Relaxed structures from a DFT study of these cases:
- MoO2Cl2 adsorbed on a full inhibitor layer of chlorotrimethylsilane (bound by SiMe3Cl + H* → SiC3H9* + HCl; 2.7 per nm²) on amorphous Al2O3 with 7.2 OH per nm²
- the reaction O-H* + MoO2Cl2 → O-MoO2Cl* + HCl at a full inhibitor layer of chlorotrimethylsilane (bound by SiMe3Cl + H* → SiC3H9* + HCl; 2.7 per nm²) on amorphous Al2O3 with 7.2 OH per nm²
- the reaction O-[C3H9Si]* + MoO2Cl2 → O-MoOCl2(O[C3H9Si])* at a full inhibitor layer of chlorotrimethylsilane (bound by SiMe3Cl + H* → SiC3H9* + HCl; 2.7 per nm²) on amorphous Al2O3 with 7.2 OH per nm²
- MoO2Cl2 adsorbed on a full inhibitor layer of chlorotrimethylsilane (bound by SiMe3Cl + H* → SiC3H9* + HCl; 2.7 per nm²), less one molecule per cell, on amorphous Al2O3 with 7.2 OH per nm²
- the reaction O-H* + MoO2Cl2 → O-MoO2Cl* + HCl at a full inhibitor layer of chlorotrimethylsilane (bound by SiMe3Cl + H* → SiC3H9* + HCl; 2.7 per nm²), less one molecule per cell, on amorphous Al2O3 with 7.2 OH per nm²
- the reaction O-[C3H9Si]* + MoO2Cl2 → O-MoO2Cl* + [C3H9Si]Cl at a full inhibitor layer of chlorotrimethylsilane (bound by SiMe3Cl + H* → SiC3H9* + HCl; 2.7 per nm²), less one molecule per cell, on amorphous Al2O3 with 7.2 OH per nm²

They can include metastable forms and reference structures, such as a clean host or a free molecule. Learned potentials proposed many of the starting structures, and made any amorphous part.

A slab (Al36C6H30O61Si2), relaxed in r2SCAN+rVV10 with the first 52 atoms held:
135
Lattice="10.3634 0 0 -0.0736 10.699 0 0 0 27.5" pbc="T T F"
H 0.559 4.656 6
H 9.607 0.713 6.199
H 5.632 10.403 6.731
O 0.467 5.129 6.829
O 9.748 10.666 6.761
H 9.216 6.821 7.071
O 5.081 10.394 7.52
H 5.85 3.325 7.611
H 1.074 0.032 7.696
O 8.667 6.339 7.703
O 9.895 2.857 7.856
O 7.309 9.059 7.923
O 7.394 1.112 8.008
O 5.21 2.731 8.013
O 2.407 3.369 8.13
Al 9.449 4.684 8.081
Al 1.776 5.05 8.104
O 2.843 6.349 8.106
Al 8.641 10.293 8.097
O 1.708 0.529 8.281
Al 1.059 2.227 8.485
Al 5.694 1.061 8.626
O 7.882 4.029 8.639
O 9.609 8.793 8.656
Al 8.473 2.212 8.85
Al 5.698 9.097 8.78
Al 8.071 7.672 8.858
O 3.776 9.044 9.201
Al 3.864 3.176 9.336
O 0.419 4.942 9.326
O 9.387 0.712 9.424
Al 3.141 7.388 9.432
O 4.031 1.361 9.509
O 6.329 7.542 9.528
Al 2.936 10.63 9.5
O 5.972 10.427 9.972
Al 6.879 4.149 10.114
O 0.801 2.328 10.245
O 5.134 4.168 10.174
Al 10.305 8.272 10.16
O 1.593 7.613 10.329
O 9.011 7.104 10.36
O 7.605 2.534 10.503
O 2.728 4.054 10.619
Al 0.226 0.58 10.739
O 4.096 6.629 10.674
Al 0.954 4.024 10.781
O 1.936 10.629 10.955
O 7.274 5.504 11.122
Al 5.875 6.843 11.183
O 9.971 9.604 11.252
Al 4.009 4.947 11.604
Al 5.879 10.119 11.642
Al 8.895 5.927 11.7
O 10.07 4.555 11.96
Al 8.001 1.815 12.094
Al 1.99 7.278 12.078
O 9.724 1.321 12.198
O 6.368 8.452 12.204
O 4.382 10.537 12.503
O 6.874 0.547 12.587
O 2.47 5.649 12.559
O 5.235 5.974 12.619
O 0.277 7.431 12.659
Al 2.546 10.399 12.694
O 4.48 3.599 12.806
Al 10.1 9.139 12.903
O 2.735 8.532 13.072
O 7.588 3.121 13.169
O 2.294 1.445 13.289
O 8.627 5.929 13.509
O 0.88 10.248 13.53
Al 0.367 1.236 13.711
Al 3.497 2.546 13.798
Al 5.997 3.334 13.801
Al 9.716 4.351 13.832
Al 7.075 8.525 13.887
Al 5.358 0.228 14.046
O 8.826 8.587 13.962
Al 2.262 5.394 14.289
Al 5.141 6.161 14.322
O 0.239 2.9 14.364
Al 9.948 7.059 14.435
O 5.049 1.907 14.495
O 0.563 5.54 14.561
H 1.612 3.343 14.831
O 2.58 3.719 14.804
O 6.52 7.139 14.8
O 6.625 9.998 14.811
O 9.398 0.872 14.922
O 6.022 4.719 14.921
O 3.493 6.56 14.858
Al 2.837 8.344 14.95
O 3.862 9.997 14.899
Al 7.634 5.602 15.065
O 0.96 8.079 15.172
O 8.642 4.145 15.34
Al 8.048 10.67 15.728
Al 9.25 2.519 15.793
H 3.801 10.166 15.855
O 8.863 6.704 15.96
H 0.719 8.508 16.005
H 1.67 0.388 16.403
O 7.644 1.61 16.367
H 2.784 1.764 16.6
H 9.383 6.209 16.607
O 3.038 8.504 16.695
H 8.401 8.611 16.817
O 8.578 9.551 16.908
C 2.168 1.034 17.135
H 7.166 1.817 17.17
O 10.179 2.643 17.228
H 4.159 5.554 17.33
H 1.135 6.045 17.37
H 2.832 0.398 17.727
H 5.278 6.789 17.925
C 4.303 6.32 18.096
H 0.468 7.525 18.11
Si 2.953 7.619 18.056
Si 0.896 1.924 18.198
C 1.272 6.782 18.169
H 2.302 3.933 18.575
H 9.888 10.585 18.765
H 4.344 5.815 19.064
H 1.155 6.252 19.118
C 1.794 3.207 19.215
C 0.043 0.71 19.329
C 3.155 8.75 19.526
H 4.107 9.286 19.483
H 2.354 9.49 19.557
H 9.6 1.211 19.872
H 2.547 2.744 19.859
H 1.102 3.757 19.858
H 0.725 0.294 20.075
H 3.13 8.194 20.467

A slab (Al36C6Cl2H30MoO63Si2), relaxed in r2SCAN+rVV10 with the first 52 atoms held:
140
Lattice="10.3634 0 0 -0.0736 10.699 0 0 0 27.5" pbc="T T F"
H 0.559 4.656 6
H 9.607 0.713 6.199
H 5.632 10.403 6.731
O 0.467 5.129 6.829
O 9.748 10.666 6.761
H 9.216 6.821 7.071
O 5.081 10.394 7.52
H 5.85 3.325 7.611
H 1.074 0.032 7.696
O 8.667 6.339 7.703
O 9.895 2.857 7.856
O 7.309 9.059 7.923
O 7.394 1.112 8.008
O 5.21 2.731 8.013
O 2.407 3.369 8.13
Al 9.449 4.684 8.081
Al 1.776 5.05 8.104
O 2.843 6.349 8.106
Al 8.641 10.293 8.097
O 1.708 0.529 8.281
Al 1.059 2.227 8.485
Al 5.694 1.061 8.626
O 7.882 4.029 8.639
O 9.609 8.793 8.656
Al 8.473 2.212 8.85
Al 5.698 9.097 8.78
Al 8.071 7.672 8.858
O 3.776 9.044 9.201
Al 3.864 3.176 9.336
O 0.419 4.942 9.326
O 9.387 0.712 9.424
Al 3.141 7.388 9.432
O 4.031 1.361 9.509
O 6.329 7.542 9.528
Al 2.936 10.63 9.5
O 5.972 10.427 9.972
Al 6.879 4.149 10.114
O 0.801 2.328 10.245
O 5.134 4.168 10.174
Al 10.305 8.272 10.16
O 1.593 7.613 10.329
O 9.011 7.104 10.36
O 7.605 2.534 10.503
O 2.728 4.054 10.619
Al 0.226 0.58 10.739
O 4.096 6.629 10.674
Al 0.954 4.024 10.781
O 1.936 10.629 10.955
O 7.274 5.504 11.122
Al 5.875 6.843 11.183
O 9.971 9.604 11.252
Al 4.009 4.947 11.604
Al 5.887 10.123 11.649
Al 8.892 5.932 11.702
O 10.068 4.556 11.956
Al 8.012 1.816 12.088
Al 1.986 7.279 12.081
O 9.737 1.32 12.205
O 6.374 8.449 12.203
O 4.383 10.525 12.529
O 6.895 0.547 12.574
O 2.472 5.65 12.557
O 5.234 5.971 12.618
O 0.27 7.431 12.657
Al 2.54 10.386 12.678
O 4.492 3.592 12.81
Al 10.096 9.137 12.905
O 2.736 8.529 13.077
O 7.604 3.117 13.17
O 2.309 1.43 13.303
O 8.622 5.94 13.507
O 0.889 10.24 13.516
Al 0.394 1.23 13.712
Al 3.506 2.543 13.803
Al 6.013 3.316 13.81
Al 9.715 4.354 13.822
Al 7.079 8.505 13.885
O 8.828 8.606 13.981
Al 5.325 0.195 14.082
Al 2.263 5.394 14.287
Al 5.146 6.147 14.32
O 0.238 2.896 14.359
Al 9.94 7.051 14.441
O 5.048 1.888 14.502
O 0.566 5.534 14.549
H 1.62 3.343 14.832
O 2.584 3.719 14.8
O 6.513 7.134 14.807
O 6.638 9.996 14.786
O 6.029 4.708 14.923
O 3.5 6.549 14.864
O 9.464 0.839 14.954
Al 2.832 8.324 14.961
O 3.94 9.894 14.977
Al 7.64 5.603 15.09
O 0.956 8.067 15.151
O 8.668 4.161 15.331
Al 8.08 0.062 15.643
Al 9.27 2.538 15.775
O 8.857 6.721 15.947
H 3.993 9.963 15.949
H 0.806 8.352 16.061
O 7.589 1.704 16.186
H 1.794 0.443 16.39
H 2.842 1.864 16.619
H 9.335 6.288 16.665
O 2.908 8.453 16.724
H 7 2.041 16.868
O 8.344 9.756 17.041
C 2.243 1.109 17.136
O 10.15 2.581 17.241
H 3.847 5.399 17.381
H 0.981 6 17.382
H 2.923 0.498 17.738
O 5.642 9.206 17.658
H 5.073 6.633 17.768
C 4.117 6.201 18.076
H 0.322 7.501 18.088
Si 2.814 7.565 18.077
Si 0.918 1.918 18.195
H 5.761 4.628 18.216
C 1.117 6.751 18.169
Cl 6.869 3.971 18.338
Mo 7.182 9.285 18.363
H 2.163 4.019 18.603
H 10.257 10.399 18.775
H 4.222 5.779 19.081
H 0.97 6.242 19.125
C 1.726 3.242 19.234
C 0.165 0.628 19.319
Cl 7.718 7.303 19.335
O 7.114 10.509 19.523
C 3.018 8.636 19.586
H 3.961 9.183 19.571
H 2.209 9.368 19.641
H 9.58 0.978 19.734
H 2.524 2.824 19.853
H 1.003 3.721 19.9
H 0.827 0.393 20.155
H 2.986 8.04 20.502

A slab (Al36C6ClH29MoO63Si2), relaxed in r2SCAN+rVV10 with the first 52 atoms held:
138
Lattice="10.3634 0 0 -0.0736 10.699 0 0 0 27.5" pbc="T T F"
H 0.559 4.656 6
H 9.607 0.713 6.199
H 5.632 10.403 6.731
O 0.467 5.129 6.829
O 9.748 10.666 6.761
H 9.216 6.821 7.071
O 5.081 10.394 7.52
H 5.85 3.325 7.611
H 1.074 0.032 7.696
O 8.667 6.339 7.703
O 9.895 2.857 7.856
O 7.309 9.059 7.923
O 7.394 1.112 8.008
O 5.21 2.731 8.013
O 2.407 3.369 8.13
Al 9.449 4.684 8.081
Al 1.776 5.05 8.104
O 2.843 6.349 8.106
Al 8.641 10.293 8.097
O 1.708 0.529 8.281
Al 1.059 2.227 8.485
Al 5.694 1.061 8.626
O 7.882 4.029 8.639
O 9.609 8.793 8.656
Al 8.473 2.212 8.85
Al 5.698 9.097 8.78
Al 8.071 7.672 8.858
O 3.776 9.044 9.201
Al 3.864 3.176 9.336
O 0.419 4.942 9.326
O 9.387 0.712 9.424
Al 3.141 7.388 9.432
O 4.031 1.361 9.509
O 6.329 7.542 9.528
Al 2.936 10.63 9.5
O 5.972 10.427 9.972
Al 6.879 4.149 10.114
O 0.801 2.328 10.245
O 5.134 4.168 10.174
Al 10.305 8.272 10.16
O 1.593 7.613 10.329
O 9.011 7.104 10.36
O 7.605 2.534 10.503
O 2.728 4.054 10.619
Al 0.226 0.58 10.739
O 4.096 6.629 10.674
Al 0.954 4.024 10.781
O 1.936 10.629 10.955
O 7.274 5.504 11.122
Al 5.875 6.843 11.183
O 9.971 9.604 11.252
Al 4.009 4.947 11.604
Al 5.883 10.126 11.649
Al 8.894 5.929 11.699
O 10.066 4.551 11.955
Al 8.012 1.817 12.088
Al 1.988 7.278 12.079
O 9.735 1.319 12.205
O 6.37 8.453 12.204
O 4.382 10.532 12.529
O 6.891 0.55 12.575
O 2.47 5.648 12.554
O 5.235 5.971 12.619
O 0.269 7.429 12.652
Al 2.54 10.39 12.679
O 4.492 3.591 12.81
Al 10.098 9.136 12.904
O 2.733 8.534 13.073
O 7.609 3.118 13.175
O 2.308 1.431 13.307
O 8.621 5.931 13.505
O 0.886 10.242 13.518
Al 0.389 1.23 13.714
Al 3.509 2.542 13.807
Al 6.013 3.322 13.807
Al 9.706 4.345 13.824
Al 7.079 8.511 13.883
O 8.827 8.604 13.973
Al 5.332 0.2 14.079
Al 2.261 5.395 14.285
Al 5.145 6.151 14.323
O 0.231 2.893 14.361
Al 9.944 7.047 14.432
O 5.056 1.892 14.503
O 0.561 5.526 14.543
H 1.628 3.344 14.846
O 2.587 3.72 14.8
O 6.514 7.138 14.804
O 6.646 10.004 14.791
O 6.033 4.712 14.921
O 3.497 6.553 14.852
O 9.454 0.843 14.96
Al 2.833 8.325 14.958
O 3.946 9.895 14.972
Al 7.641 5.606 15.081
O 0.957 8.063 15.141
O 8.657 4.153 15.349
Al 8.093 0.04 15.666
Al 9.286 2.536 15.792
O 8.861 6.723 15.931
H 3.998 9.957 15.945
H 0.816 8.331 16.059
O 7.617 1.676 16.266
H 1.931 0.559 16.376
H 2.955 1.97 16.738
H 9.338 6.305 16.658
O 2.905 8.456 16.719
H 7.039 1.939 16.984
O 8.364 9.671 17.017
C 2.336 1.184 17.181
O 10.2 2.588 17.234
H 3.745 5.319 17.332
H 0.947 6.015 17.352
H 5.032 6.493 17.625
O 5.663 9.132 17.623
H 2.986 0.541 17.782
C 4.07 6.127 17.993
C 1.098 6.76 18.143
H 0.32 7.529 18.066
Si 2.82 7.526 18.052
Si 0.945 1.919 18.213
Mo 7.218 9.041 18.289
H -0.063 10.36 18.648
H 2.13 4.025 18.765
H 4.24 5.695 18.982
Cl 7.672 6.924 19.005
H 0.938 6.249 19.096
C 0.181 0.561 19.244
C 1.659 3.225 19.339
C 3.053 8.565 19.581
H 4.022 9.067 19.59
H 2.279 9.333 19.638
O 7.233 10.085 19.613
H 9.582 0.87 19.657
H 2.416 2.8 20.003
H 0.882 3.673 19.962
H 0.827 0.29 20.084
H 2.978 7.954 20.484

A slab (Al36C6Cl2H30MoO63Si2), relaxed in r2SCAN+rVV10 with the first 52 atoms held:
140
Lattice="10.3634 0 0 -0.0736 10.699 0 0 0 27.5" pbc="T T F"
H 0.559 4.656 6
H 9.607 0.713 6.199
H 5.632 10.403 6.731
O 0.467 5.129 6.829
O 9.748 10.666 6.761
H 9.216 6.821 7.071
O 5.081 10.394 7.52
H 5.85 3.325 7.611
H 1.074 0.032 7.696
O 8.667 6.339 7.703
O 9.895 2.857 7.856
O 7.309 9.059 7.923
O 7.394 1.112 8.008
O 5.21 2.731 8.013
O 2.407 3.369 8.13
Al 9.449 4.684 8.081
Al 1.776 5.05 8.104
O 2.843 6.349 8.106
Al 8.641 10.293 8.097
O 1.708 0.529 8.281
Al 1.059 2.227 8.485
Al 5.694 1.061 8.626
O 7.882 4.029 8.639
O 9.609 8.793 8.656
Al 8.473 2.212 8.85
Al 5.698 9.097 8.78
Al 8.071 7.672 8.858
O 3.776 9.044 9.201
Al 3.864 3.176 9.336
O 0.419 4.942 9.326
O 9.387 0.712 9.424
Al 3.141 7.388 9.432
O 4.031 1.361 9.509
O 6.329 7.542 9.528
Al 2.936 10.63 9.5
O 5.972 10.427 9.972
Al 6.879 4.149 10.114
O 0.801 2.328 10.245
O 5.134 4.168 10.174
Al 10.305 8.272 10.16
O 1.593 7.613 10.329
O 9.011 7.104 10.36
O 7.605 2.534 10.503
O 2.728 4.054 10.619
Al 0.226 0.58 10.739
O 4.096 6.629 10.674
Al 0.954 4.024 10.781
O 1.936 10.629 10.955
O 7.274 5.504 11.122
Al 5.875 6.843 11.183
O 9.971 9.604 11.252
Al 4.009 4.947 11.604
Al 5.917 10.11 11.648
Al 8.876 5.944 11.701
O 10.048 4.552 11.943
Al 8.033 1.806 12.077
Al 1.987 7.281 12.091
O 9.766 1.329 12.225
O 6.38 8.418 12.191
O 4.408 10.522 12.503
O 6.942 0.527 12.566
O 2.458 5.649 12.555
O 5.24 5.961 12.62
O 0.27 7.485 12.695
Al 2.567 10.381 12.69
O 4.52 3.561 12.771
Al 10.079 9.174 12.908
O 2.758 8.528 13.069
O 7.657 3.078 13.213
O 2.32 1.438 13.31
O 8.636 6.014 13.487
O 0.908 10.231 13.523
Al 0.457 1.219 13.705
Al 3.498 2.591 13.837
Al 6.023 3.327 13.777
Al 9.651 4.427 13.783
Al 7.041 8.433 13.879
O 8.772 8.828 14.017
Al 5.307 0.203 14.066
Al 2.274 5.352 14.304
Al 5.143 6.101 14.328
O 0.266 2.926 14.373
Al 9.983 7.034 14.435
O 5.069 1.895 14.506
O 0.559 5.512 14.53
H 1.226 3.276 14.676
O 2.594 3.725 14.79
O 3.501 6.553 14.84
O 6.546 9.921 14.76
O 6.026 4.673 14.93
O 6.469 7.117 14.884
O 3.802 10.005 14.914
O 9.528 0.874 14.979
Al 2.844 8.305 14.951
O 0.994 8.052 15.187
O 8.663 4.174 15.287
Al 7.568 5.62 15.437
Al 8.122 10.488 15.464
Al 9.043 2.481 15.685
O 8.902 6.842 15.877
H 3.732 10.188 15.864
O 7.55 1.455 16.101
H 0.875 8.185 16.138
H 8.683 7.687 16.338
H 6.697 1.703 16.46
O 3.005 8.444 16.721
O 8.552 9.388 16.748
H 1.676 1.663 16.879
H 3.411 1.604 17.207
H 4.97 5.793 17.174
H 6.021 8.672 17.216
H 2.43 0.107 17.283
O 7.467 5.166 17.337
O 9.511 2.922 17.388
C 2.442 1.183 17.492
H 3.299 5.472 17.644
H 8.194 9.52 17.627
C 4.195 6.044 17.899
Si 3.824 7.872 18.008
Mo 8.894 4.462 18.107
C 5.44 8.823 18.13
H 5.262 9.899 18.247
Cl 0.111 6.052 18.351
H 4.544 5.678 18.87
H 6.044 8.493 18.98
H 10.034 1.09 19.171
Si 2.085 1.442 19.304
Cl 1.844 3.484 19.632
C 2.82 8.122 19.568
H 2.268 9.062 19.565
H 0.408 10.267 19.568
O 8.41 4.071 19.659
H 2.095 7.316 19.696
C 0.471 0.643 19.765
H 4.389 1.593 20.138
H 3.753 10.616 20.216
C 3.532 0.956 20.367
H 3.462 8.115 20.453
H 0.238 0.798 20.82
H 3.293 1.091 21.424

A slab (Al36C3ClH21MoO63Si), relaxed in r2SCAN+rVV10 with the first 52 atoms held:
126
Lattice="10.3634 0 0 -0.0736 10.699 0 0 0 27.5" pbc="T T F"
H 0.559 4.656 6
H 9.607 0.713 6.199
H 5.632 10.403 6.731
O 0.467 5.129 6.829
O 9.748 10.666 6.761
H 9.216 6.821 7.071
O 5.081 10.394 7.52
H 5.85 3.325 7.611
H 1.074 0.032 7.696
O 8.667 6.339 7.703
O 9.895 2.857 7.856
O 7.309 9.059 7.923
O 7.394 1.112 8.008
O 5.21 2.731 8.013
O 2.407 3.369 8.13
Al 9.449 4.684 8.081
Al 1.776 5.05 8.104
O 2.843 6.349 8.106
Al 8.641 10.293 8.097
O 1.708 0.529 8.281
Al 1.059 2.227 8.485
Al 5.694 1.061 8.626
O 7.882 4.029 8.639
O 9.609 8.793 8.656
Al 8.473 2.212 8.85
Al 5.698 9.097 8.78
Al 8.071 7.672 8.858
O 3.776 9.044 9.201
Al 3.864 3.176 9.336
O 0.419 4.942 9.326
O 9.387 0.712 9.424
Al 3.141 7.388 9.432
O 4.031 1.361 9.509
O 6.329 7.542 9.528
Al 2.936 10.63 9.5
O 5.972 10.427 9.972
Al 6.879 4.149 10.114
O 0.801 2.328 10.245
O 5.134 4.168 10.174
Al 10.305 8.272 10.16
O 1.593 7.613 10.329
O 9.011 7.104 10.36
O 7.605 2.534 10.503
O 2.728 4.054 10.619
Al 0.226 0.58 10.739
O 4.096 6.629 10.674
Al 0.954 4.024 10.781
O 1.936 10.629 10.955
O 7.274 5.504 11.122
Al 5.875 6.843 11.183
O 9.971 9.604 11.252
Al 4.009 4.947 11.604
Al 5.925 10.114 11.648
Al 8.876 5.945 11.704
O 10.044 4.551 11.942
Al 8.042 1.811 12.076
Al 1.979 7.277 12.09
O 9.77 1.33 12.216
O 6.384 8.414 12.176
O 4.41 10.52 12.491
O 6.95 0.535 12.563
O 2.46 5.65 12.561
O 5.236 5.97 12.628
O 0.253 7.484 12.7
Al 2.571 10.381 12.688
O 4.537 3.563 12.763
Al 10.069 9.178 12.913
O 2.755 8.521 13.062
O 7.688 3.081 13.234
O 2.319 1.444 13.293
O 8.633 6.007 13.496
O 0.911 10.228 13.518
Al 0.461 1.218 13.691
Al 3.501 2.597 13.819
Al 6.034 3.32 13.783
Al 9.636 4.406 13.783
Al 7.017 8.417 13.866
O 8.737 8.886 14.014
Al 5.286 0.202 14.065
Al 2.279 5.347 14.311
Al 5.141 6.092 14.339
O 0.262 2.917 14.36
Al 9.997 7.004 14.438
O 5.063 1.896 14.491
O 0.561 5.489 14.521
H 1.204 3.268 14.671
O 6.5 9.89 14.735
O 2.61 3.724 14.788
O 9.515 0.862 14.938
O 6.035 4.666 14.935
O 3.499 6.556 14.863
O 6.471 7.105 14.889
Al 2.831 8.314 14.939
O 3.752 10.048 14.882
O 0.984 8.042 15.171
O 8.679 4.168 15.323
Al 8.122 10.434 15.379
Al 7.572 5.624 15.45
Al 8.988 2.436 15.66
H 3.649 10.218 15.832
O 8.915 6.851 15.876
O 7.5 1.407 16.004
H 0.865 8.215 16.116
H 8.689 7.7 16.331
H 6.681 1.612 16.457
O 2.955 8.536 16.693
O 8.528 9.371 16.705
O 7.498 5.2 17.344
H 5.906 9.163 17.268
O 9.396 2.796 17.396
H 5.07 6.237 17.46
H 8.285 9.601 17.603
Mo 8.926 4.412 18.04
H 3.47 5.789 18.05
Cl 0.426 5.69 18.133
Si 3.751 8.256 18.082
C 5.264 9.37 18.129
H 4.979 10.428 18.104
C 4.305 6.476 18.203
H 5.853 9.216 19.037
H 4.739 6.261 19.184
H 2.27 9.706 19.442
H 1.762 8.02 19.55
C 2.634 8.678 19.517
O 8.527 4.145 19.641
H 3.155 8.579 20.472
